Computed properties of AgSc4AlSe8 (P-42m)

This crystal was built from AgIn4AlSe8 (P-42m; itself a constructed crystal) by replacing In by Sc.

How was it computed?
The geometry is from r2SCAN (VASP, 450 eV cutoff) under symmetry constraints. Single-point runs followed with the hybrid HSE06 (VASP). Values from PBEsol (VASP) follow a separate relaxation.

Computing times, on virtual CPUs of a shared Intel Xeon server
Method | k-points | One run
r2SCAN (VASP) | 5×5×3 | not given
PBEsol (VASP) | 5×5×3 | not given
MS2 (VASP) | 5×5×3 | not given
TASK (GPAW) | 5×5×3 | 44 min on 4 CPUs
HSE06 (VASP) | 3×3×2 | not given
One run is the wall time to compute the 14-atom cell from scratch, at fixed geometry with those k-points, plus any analysis of its bands, orbitals and charges, which differs between methods. Semilocal runs correct the energies, forces and stresses of HSE06 (VASP) for a coarse k-mesh, and a single run's time leaves them out.

The HSE06 k-mesh is coarse, which can put its gap about 0.05 eV off.

Where are the atoms?
The crystal is tetragonal (P-42m). Its primitive cell in POSCAR format:
AgSc4AlSe8
1.0
5.9883 0 0
0 5.9883 0
0 0 11.3139
Al Se Ag Sc
1 8 1 4
Direct
0.5 0.5 0.5
0.2558 0.2558 0.392
0.2558 0.7442 0.608
0.7442 0.7442 0.392
0.7442 0.2558 0.608
0.2593 0.2593 0.8684
0.2593 0.7407 0.1316
0.7407 0.7407 0.8684
0.7407 0.2593 0.1316
0 0 0
0 0.5 0.2534
0.5 0 0.7466
0 0.5 0.7466
0.5 0 0.2534

What does the calculation predict?
Band gap (eV): r2SCAN gives 1.95, HSE06 gives 2.57, PBEsol gives 1.61
Formation energy (eV/atom): r2SCAN gives −1.377, PBEsol gives −1.121
Volume per atom (Å³): r2SCAN gives 28.98, PBEsol gives 27.49
Bulk modulus (GPa): r2SCAN gives 23, PBEsol gives 24
Harmonic-mean electron mass (m_e): r2SCAN gives 2.940, HSE06 gives 1.902, PBEsol gives 1.898

In r2SCAN the gap is nearly direct; the valence edge is mainly Se p and Ag d; the conduction edge is mainly Sc d. With 6×6×4 k-points in place of 5×5×3, r2SCAN gives a harmonic-mean electron mass of 3.854 m_e.

What is known of its stability?
At 0 K, PBEsol finds no imaginary vibration at the zone centre, though the machine-learned potential MACE-MPA-0+D3(BJ) finds a vibration that is very soft or unstable.